Relaxed structures: I4/mmm Sr2TiO4(001) on I-42m Cu2WS4(001)

2 cells of Sr2TiO4(001) on 1 of Cu2WS4(001), with [110] along [100]; the film is strained by −1.7% and −1.7% in the plane and +1.3% along its normal. The learned potential PET-MAD placed the film on the substrate, for up to three pairs of terminations. DFT then relaxed up to 6 Å on each side of the interface, with the rest of the substrate held and the rest of the film rigid, and the same atoms of each slab alone.

The interface (8 Cu, 24 O, 16 S, 12 Sr, 6 Ti and 4 W atoms), relaxed in r2SCAN+rVV10:
70
Lattice="5.3975 0 0 0 5.3975 0 0 0 51.2" pbc="T T F"
S 1.407 1.408 6.789
S 3.988 3.987 6.789
Cu 2.697 0 8.088
Cu 0 2.694 8.092
W 2.698 2.698 8.077
S 3.982 1.41 9.375
S 1.409 3.984 9.375
S 1.288 1.288 11.907
S 4.109 4.109 11.907
W 0 0 13.196
Cu 2.699 0 13.196
Cu 0 2.699 13.196
S 4.109 1.288 14.485
S 1.288 4.109 14.485
S 1.411 1.411 16.959
S 3.987 3.987 16.959
Cu 2.699 0 18.248
Cu 0 2.699 18.248
W 2.699 2.699 18.248
S 3.987 1.411 19.537
S 1.411 3.987 19.537
S 1.292 1.287 22.03
S 4.122 4.117 22.03
W 0.008 0.003 23.331
Cu 2.707 0.002 23.313
Cu 0.007 2.701 23.313
S 4.101 1.306 24.597
S 1.312 4.095 24.597
O 1.39 1.416 27.698
O 4.084 4.111 27.699
Sr 4.089 1.413 27.836
Sr 1.386 4.117 27.836
O 2.834 0.162 29.676
Ti 1.388 1.416 29.663
O 5.339 2.667 29.676
O 2.64 2.861 29.68
Ti 4.085 4.113 29.663
O 0.135 5.367 29.675
Sr 4.087 1.415 31.56
Sr 1.387 4.115 31.56
O 1.386 1.413 31.695
O 4.088 4.114 31.695
O 4.086 1.413 34.033
O 1.387 4.111 34.033
Sr 1.387 1.416 34.178
Sr 4.086 4.115 34.178
O 0.037 0.064 36.045
O 2.737 0.064 36.046
Ti 4.086 1.415 36.045
O 0.038 2.763 36.046
O 2.736 2.763 36.045
Ti 1.388 4.114 36.045
Sr 1.387 1.416 37.912
Sr 4.086 4.115 37.912
O 4.086 1.415 38.058
O 1.387 4.113 38.058
O 1.385 1.411 40.401
O 4.083 4.11 40.401
Sr 4.087 1.418 40.543
Sr 1.388 4.117 40.543
O 0.037 0.063 42.417
O 2.734 0.063 42.417
Ti 1.387 1.416 42.43
O 0.036 2.761 42.417
O 2.736 2.761 42.417
Ti 4.086 4.115 42.43
Sr 4.089 1.419 44.245
Sr 1.39 4.118 44.245
O 1.385 1.411 44.393
O 4.083 4.109 44.393

The strained slab of I4/mmm Sr2TiO4(001) alone (24 O, 12 Sr and 6 Ti atoms), relaxed in r2SCAN+rVV10:
42
Lattice="5.3975 0 0 0 5.3975 0 0 0 30.24" pbc="T T F"
O 1.381 1.415 6.779
O 4.087 4.111 6.778
Sr 4.085 1.418 6.93
Sr 1.383 4.115 6.929
Ti 1.384 1.416 8.745
Ti 4.083 4.115 8.745
O 0.064 0.036 8.756
O 2.761 0.092 8.752
O 0.008 2.736 8.758
O 2.707 2.791 8.754
Sr 4.083 1.416 10.635
Sr 1.386 4.115 10.635
O 1.387 1.413 10.773
O 4.081 4.114 10.773
O 4.083 1.413 13.108
O 1.385 4.112 13.108
Sr 1.385 1.417 13.253
Sr 4.084 4.116 13.253
O 0.035 0.065 15.12
O 2.735 0.065 15.121
Ti 4.084 1.416 15.12
O 0.036 2.764 15.121
O 2.734 2.764 15.12
Ti 1.385 4.114 15.12
Sr 1.385 1.417 16.987
Sr 4.084 4.115 16.987
O 4.084 1.415 17.133
O 1.385 4.114 17.133
O 1.383 1.412 19.475
O 4.081 4.111 19.475
Sr 4.085 1.419 19.617
Sr 1.386 4.118 19.617
O 0.035 0.063 21.492
O 2.732 0.063 21.492
Ti 1.385 1.417 21.505
O 0.034 2.762 21.492
O 2.734 2.762 21.492
Ti 4.084 4.115 21.505
Sr 4.087 1.42 23.319
Sr 1.388 4.119 23.319
O 1.383 1.411 23.468
O 4.081 4.11 23.468
